Relaxed structures from a DFT study of cyclo[C(CHCH)CHCHCHCHCH] adsorbed on Ru(10-11)

They can include metastable forms and reference structures, such as a clean host or a free molecule. Learned potentials proposed many of the starting structures, and made any amorphous part.

A slab (C8H7Ru56), relaxed in rev-vdW-DF2 with the first 28 atoms held:
71
Lattice="9.7555 0 0 -4.8777 9.4871 0 0 0 22.5" pbc="T T F"
Ru 3.493 0 6
Ru 8.371 1.355 6
Ru 3.493 2.711 6
Ru -1.385 4.066 6
Ru 3.493 5.421 6
Ru -1.385 6.777 6
Ru 3.493 8.132 6
Ru 0.866 0 6.343
Ru 5.743 1.355 6.343
Ru 0.866 2.711 6.343
Ru 5.744 4.066 6.343
Ru 0.866 5.421 6.343
Ru 5.744 6.777 6.343
Ru 0.866 8.132 6.343
Ru 7.241 0 8.058
Ru 2.363 1.355 8.058
Ru 7.241 2.711 8.058
Ru 2.363 4.066 8.058
Ru -2.515 5.421 8.058
Ru 2.363 6.777 8.058
Ru -2.515 8.132 8.058
Ru 4.614 0 8.401
Ru -0.264 1.355 8.401
Ru 4.614 2.711 8.401
Ru -0.264 4.066 8.401
Ru 4.614 5.421 8.401
Ru -0.264 6.777 8.401
Ru 4.614 8.132 8.401
Ru 1.211 0.012 10.108
Ru 1.202 2.714 10.076
Ru 6.114 1.357 10.185
Ru 6.115 4.073 10.171
Ru 1.227 5.42 10.15
Ru 6.098 6.79 10.152
Ru 1.23 8.142 10.157
Ru 8.357 0.004 10.469
Ru 3.483 1.361 10.52
Ru -1.396 2.732 10.463
Ru 3.489 4.043 10.499
Ru -1.406 5.44 10.475
Ru 3.473 6.788 10.482
Ru -1.39 8.164 10.498
Ru 0.172 1.362 12.089
Ru 0.18 4.079 12.106
Ru 5.036 5.444 12.141
Ru 0.14 6.753 12.132
Ru 5.038 8.158 12.133
Ru 4.987 2.745 12.182
Ru 0.123 9.473 12.194
Ru 2.362 5.448 12.422
Ru -2.526 6.778 12.423
Ru 2.388 8.089 12.422
Ru 7.359 1.322 12.475
Ru 2.344 2.747 12.526
Ru 7.266 4.133 12.528
Ru -2.532 9.485 12.551
C 7.695 2.8 14.04
C 4.904 0.221 14.356
C 5.481 1.56 14.351
C 4.63 2.717 14.353
C 3.459 0.065 14.496
C 3.183 2.56 14.495
H -1.074 2.924 14.512
C 2.616 1.227 14.575
C 6.919 1.711 14.551
H 5.07 3.642 14.737
H 0.652 8.921 14.795
H 1.638 1.123 15.045
H 2.658 3.356 15.037
H -1.772 8.63 14.964
H 7.381 1.008 15.258

A slab (C8H7Ru56), relaxed in rev-vdW-DF2 with the first 28 atoms held:
71
Lattice="9.7555 0 0 -4.8777 9.4871 0 0 0 22.5" pbc="T T F"
Ru 3.493 0 6
Ru 8.371 1.355 6
Ru 3.493 2.711 6
Ru -1.385 4.066 6
Ru 3.493 5.421 6
Ru -1.385 6.777 6
Ru 3.493 8.132 6
Ru 0.866 0 6.343
Ru 5.743 1.355 6.343
Ru 0.866 2.711 6.343
Ru 5.744 4.066 6.343
Ru 0.866 5.421 6.343
Ru 5.744 6.777 6.343
Ru 0.866 8.132 6.343
Ru 7.241 0 8.058
Ru 2.363 1.355 8.058
Ru 7.241 2.711 8.058
Ru 2.363 4.066 8.058
Ru -2.515 5.421 8.058
Ru 2.363 6.777 8.058
Ru -2.515 8.132 8.058
Ru 4.614 0 8.401
Ru -0.264 1.355 8.401
Ru 4.614 2.711 8.401
Ru -0.264 4.066 8.401
Ru 4.614 5.421 8.401
Ru -0.264 6.777 8.401
Ru 4.614 8.132 8.401
Ru 6.091 1.365 10.127
Ru 6.099 4.071 10.143
Ru 1.22 8.138 10.133
Ru 1.218 2.712 10.161
Ru 1.217 5.438 10.158
Ru 6.089 6.781 10.155
Ru -3.651 9.486 10.165
Ru 8.392 0.003 10.5
Ru 3.462 1.353 10.476
Ru -1.363 2.718 10.492
Ru 3.462 4.074 10.481
Ru -1.398 5.426 10.493
Ru 3.495 6.797 10.514
Ru -1.418 8.133 10.479
Ru 5.026 0.01 12.13
Ru 5.016 2.718 12.13
Ru 5.011 5.393 12.141
Ru 0.124 6.82 12.13
Ru 0.083 1.343 12.165
Ru 0.138 4.074 12.208
Ru 4.99 8.112 12.252
Ru 7.178 1.387 12.379
Ru 7.218 4.065 12.41
Ru -2.499 6.731 12.421
Ru 2.306 8.15 12.406
Ru 2.439 2.735 12.469
Ru 2.364 5.482 12.463
Ru -2.413 9.449 12.522
C 1.331 3.964 13.89
C 0.023 1.132 14.284
C 4.5 9.213 14.304
H 1.665 4.946 14.365
C 5.447 8.154 14.422
C 1.435 1.452 14.452
C -2.891 8.495 14.545
C 1.904 2.825 14.566
H 3.458 9.011 14.581
C 2.388 0.376 14.657
H -0.689 1.865 14.679
H 5.113 7.192 14.819
H -2.205 7.725 14.916
H 3.378 0.632 15.041
H 2.743 2.993 15.253

A slab (C8H7Ru56), relaxed in rev-vdW-DF2 with the first 28 atoms held:
71
Lattice="9.7555 0 0 -4.8777 9.4871 0 0 0 22.5" pbc="T T F"
Ru 3.493 0 6
Ru 8.371 1.355 6
Ru 3.493 2.711 6
Ru -1.385 4.066 6
Ru 3.493 5.421 6
Ru -1.385 6.777 6
Ru 3.493 8.132 6
Ru 0.866 0 6.343
Ru 5.743 1.355 6.343
Ru 0.866 2.711 6.343
Ru 5.744 4.066 6.343
Ru 0.866 5.421 6.343
Ru 5.744 6.777 6.343
Ru 0.866 8.132 6.343
Ru 7.241 0 8.058
Ru 2.363 1.355 8.058
Ru 7.241 2.711 8.058
Ru 2.363 4.066 8.058
Ru -2.515 5.421 8.058
Ru 2.363 6.777 8.058
Ru -2.515 8.132 8.058
Ru 4.614 0 8.401
Ru -0.264 1.355 8.401
Ru 4.614 2.711 8.401
Ru -0.264 4.066 8.401
Ru 4.614 5.421 8.401
Ru -0.264 6.777 8.401
Ru 4.614 8.132 8.401
Ru 1.215 0.006 10.122
Ru 1.212 2.708 10.123
Ru 1.215 5.416 10.148
Ru 6.096 6.788 10.14
Ru 6.109 1.371 10.174
Ru 6.086 4.067 10.159
Ru 1.235 8.137 10.154
Ru 8.354 0.018 10.484
Ru 3.47 1.367 10.492
Ru 8.342 2.723 10.474
Ru 3.466 4.059 10.517
Ru -1.405 5.424 10.482
Ru 3.475 6.761 10.47
Ru -1.387 8.146 10.471
Ru 0.131 1.355 12.127
Ru 0.122 4.032 12.131
Ru 5.002 5.455 12.14
Ru 5.022 8.159 12.133
Ru 0.154 9.469 12.123
Ru 5.013 2.743 12.202
Ru 0.132 6.767 12.15
Ru 7.255 4.144 12.418
Ru 2.358 5.399 12.446
Ru -2.547 6.774 12.401
Ru 7.289 1.378 12.493
Ru 2.313 2.722 12.479
Ru 2.418 8.113 12.497
Ru -2.53 9.463 12.507
C 1.185 6.976 13.89
C 3.799 2.363 14.249
C 0.582 9.453 14.236
C 5.252 2.473 14.344
C -0.879 9.353 14.257
C 3.157 1.042 14.353
C 6.1 1.284 14.363
H 1.582 6.107 14.478
C 1.449 8.271 14.454
H -1.273 8.4 14.626
H 3.25 3.205 14.699
H 5.65 3.374 14.823
H 2.281 0.985 15.008
H 7.012 1.329 14.987
H 2.176 8.357 15.276

A slab (C8H7Ru56), relaxed in rev-vdW-DF2 with the first 28 atoms held:
71
Lattice="9.7555 0 0 -4.8777 9.4871 0 0 0 22.5" pbc="T T F"
Ru 3.493 0 6
Ru 8.371 1.355 6
Ru 3.493 2.711 6
Ru -1.385 4.066 6
Ru 3.493 5.421 6
Ru -1.385 6.777 6
Ru 3.493 8.132 6
Ru 0.866 0 6.343
Ru 5.743 1.355 6.343
Ru 0.866 2.711 6.343
Ru 5.744 4.066 6.343
Ru 0.866 5.421 6.343
Ru 5.744 6.777 6.343
Ru 0.866 8.132 6.343
Ru 7.241 0 8.058
Ru 2.363 1.355 8.058
Ru 7.241 2.711 8.058
Ru 2.363 4.066 8.058
Ru -2.515 5.421 8.058
Ru 2.363 6.777 8.058
Ru -2.515 8.132 8.058
Ru 4.614 0 8.401
Ru -0.264 1.355 8.401
Ru 4.614 2.711 8.401
Ru -0.264 4.066 8.401
Ru 4.614 5.421 8.401
Ru -0.264 6.777 8.401
Ru 4.614 8.132 8.401
Ru 6.105 1.353 10.126
Ru 1.195 2.719 10.099
Ru 6.108 4.062 10.147
Ru 1.224 5.42 10.121
Ru 1.209 8.132 10.122
Ru 1.223 0.013 10.151
Ru 6.109 6.792 10.178
Ru 3.476 1.377 10.507
Ru 8.344 2.714 10.481
Ru 3.474 4.065 10.497
Ru -1.395 5.427 10.479
Ru 3.47 6.782 10.488
Ru -1.404 8.147 10.475
Ru 3.467 9.472 10.485
Ru 0.148 1.399 12.134
Ru 0.139 4.091 12.137
Ru 5.066 5.393 12.108
Ru 0.125 6.776 12.124
Ru 0.155 9.468 12.133
Ru 4.985 2.694 12.225
Ru 5.012 8.181 12.172
Ru 2.378 0.051 12.416
Ru 7.234 1.366 12.41
Ru 7.275 3.999 12.433
Ru 2.318 2.716 12.525
Ru 2.334 5.427 12.535
Ru -2.47 6.796 12.507
Ru 2.322 8.149 12.484
C 3.877 2.855 13.947
C 3.896 5.39 14.184
C 5.368 5.462 14.21
C 3.228 4.087 14.347
C 3.1 6.611 14.343
C 3.798 7.898 14.263
C 5.256 7.96 14.307
C 6.065 6.743 14.357
H 5.861 4.578 14.639
H 3.876 2.027 14.669
H 3.292 8.758 14.723
H -4.069 8.855 14.77
H 2.24 6.564 15.018
H -2.815 6.757 15.03
H 2.483 4.044 15.155

A slab (C8H7Ru56), relaxed in rev-vdW-DF2 with the first 28 atoms held:
71
Lattice="9.7555 0 0 -4.8777 9.4871 0 0 0 22.5" pbc="T T F"
Ru 3.493 0 6
Ru 8.371 1.355 6
Ru 3.493 2.711 6
Ru -1.385 4.066 6
Ru 3.493 5.421 6
Ru -1.385 6.777 6
Ru 3.493 8.132 6
Ru 0.866 0 6.343
Ru 5.743 1.355 6.343
Ru 0.866 2.711 6.343
Ru 5.744 4.066 6.343
Ru 0.866 5.421 6.343
Ru 5.744 6.777 6.343
Ru 0.866 8.132 6.343
Ru 7.241 0 8.058
Ru 2.363 1.355 8.058
Ru 7.241 2.711 8.058
Ru 2.363 4.066 8.058
Ru -2.515 5.421 8.058
Ru 2.363 6.777 8.058
Ru -2.515 8.132 8.058
Ru 4.614 0 8.401
Ru -0.264 1.355 8.401
Ru 4.614 2.711 8.401
Ru -0.264 4.066 8.401
Ru 4.614 5.421 8.401
Ru -0.264 6.777 8.401
Ru 4.614 8.132 8.401
Ru 1.212 2.717 10.148
Ru 6.074 4.08 10.098
Ru 6.085 6.776 10.117
Ru -3.664 9.486 10.142
Ru 6.097 1.376 10.154
Ru 1.229 5.422 10.158
Ru 1.244 8.141 10.156
Ru 8.349 0.03 10.465
Ru 3.471 1.357 10.475
Ru -1.407 2.739 10.537
Ru 3.474 4.065 10.479
Ru -1.413 5.413 10.512
Ru 3.478 6.761 10.481
Ru -1.374 8.129 10.473
Ru 0.14 1.336 12.144
Ru 5.028 2.753 12.131
Ru 5.032 5.421 12.119
Ru 0.131 6.794 12.111
Ru 5.014 8.121 12.126
Ru 5.015 0.019 12.152
Ru 0.134 4.058 12.202
Ru 2.334 0.013 12.403
Ru 2.382 2.651 12.408
Ru 7.247 1.376 12.451
Ru 7.236 4.066 12.549
Ru 2.438 5.395 12.455
Ru -2.535 6.826 12.529
Ru 2.4 8.141 12.519
C 1.14 9.245 13.91
C 0.81 5.44 14.216
C 0.335 6.822 14.217
C -0.089 4.321 14.371
C -1.105 7.032 14.372
C 1.331 7.913 14.423
H 6.417 0.589 14.536
C -1.53 4.547 14.459
C -2.012 5.928 14.529
H 1.866 5.275 14.555
H -1.401 8.017 14.741
H 0.312 3.405 14.816
H 7.662 3.808 15.048
H -2.94 6.102 15.078
H 2.035 7.767 15.259
